Relaxed surfaces of MgSO3 (R-3)

Miller indices refer to the conventional cell with roughly a = 4.8 Å, c = 17.4 Å. A slab's termination, or an adsorbate's site, needn't be the most stable one. Unless it was free, the lattice is the bulk crystal's, which may come from another functional.

A (0001) slab (6 Mg, 18 O and 6 S atoms), relaxed in r2SCAN+rVV10:
30
Lattice="4.8022 0 0 -2.4011 4.1588 0 0 0 29.86" pbc="T T F"
S 0 0 7.065
O -0.708 1.231 7.691
O 1.688 2.93 7.691
O -0.981 4.156 7.691
Mg 2.401 1.386 8.852
Mg 0 2.773 8.866
O 3.382 0.006 10.025
O 0.715 1.227 10.025
O 3.107 2.926 10.025
S 0 0 10.651
S 0 2.773 13.138
O -0.717 1.546 13.764
O 1.421 2.765 13.764
O -0.704 4.007 13.764
Mg 0 0 14.919
Mg 2.401 1.386 14.941
O 0.704 1.539 16.096
O -1.421 2.78 16.096
O 0.717 3.999 16.096
S 0 2.773 16.722
S 2.401 1.386 19.209
O 1.686 0.159 19.835
O 3.822 1.381 19.835
O 1.696 2.619 19.835
Mg 0 0 21.008
Mg 0 2.773 20.994
O 3.109 0.155 22.169
O 0.981 1.389 22.169
O 3.114 2.615 22.169
S 2.401 1.386 22.795

A (0001) slab (8 Mg, 24 O and 8 S atoms), relaxed in r2SCAN+rVV10 with the first 12 atoms held:
40
Lattice="4.8022 0 0 -2.4011 4.1588 0 0 0 35.8494" pbc="T T F"
Mg 0 0 14.919
Mg 2.401 1.386 14.941
O 0.699 1.546 16.091
O -1.412 2.78 16.091
O 0.713 3.992 16.091
S 0 2.773 16.711
S 2.401 1.386 19.139
O 1.688 0.167 19.758
O 3.813 1.379 19.758
O 1.702 2.613 19.758
Mg 0 0 20.931
Mg 0 2.773 20.908
S 0 0 7.065
O -0.708 1.231 7.691
O 1.688 2.93 7.691
O -0.981 4.156 7.691
Mg 2.401 1.386 8.852
Mg 0 2.773 8.866
O 3.382 0.006 10.025
O 0.715 1.227 10.025
O 3.107 2.926 10.025
S 0 0 10.651
S 0 2.773 13.138
O -0.717 1.546 13.764
O 1.421 2.765 13.764
O -0.704 4.007 13.764
O 3.105 0.152 22.085
O 0.98 1.394 22.085
O 3.118 2.613 22.085
S 2.401 1.386 22.711
S 0 0 25.199
O -0.705 1.233 25.824
O 1.686 2.931 25.824
O -0.98 4.153 25.824
Mg 2.401 1.386 26.983
Mg 0 2.773 26.998
O 3.382 0.003 28.158
O 0.713 1.229 28.158
O 3.109 2.927 28.158
S 0 0 28.784
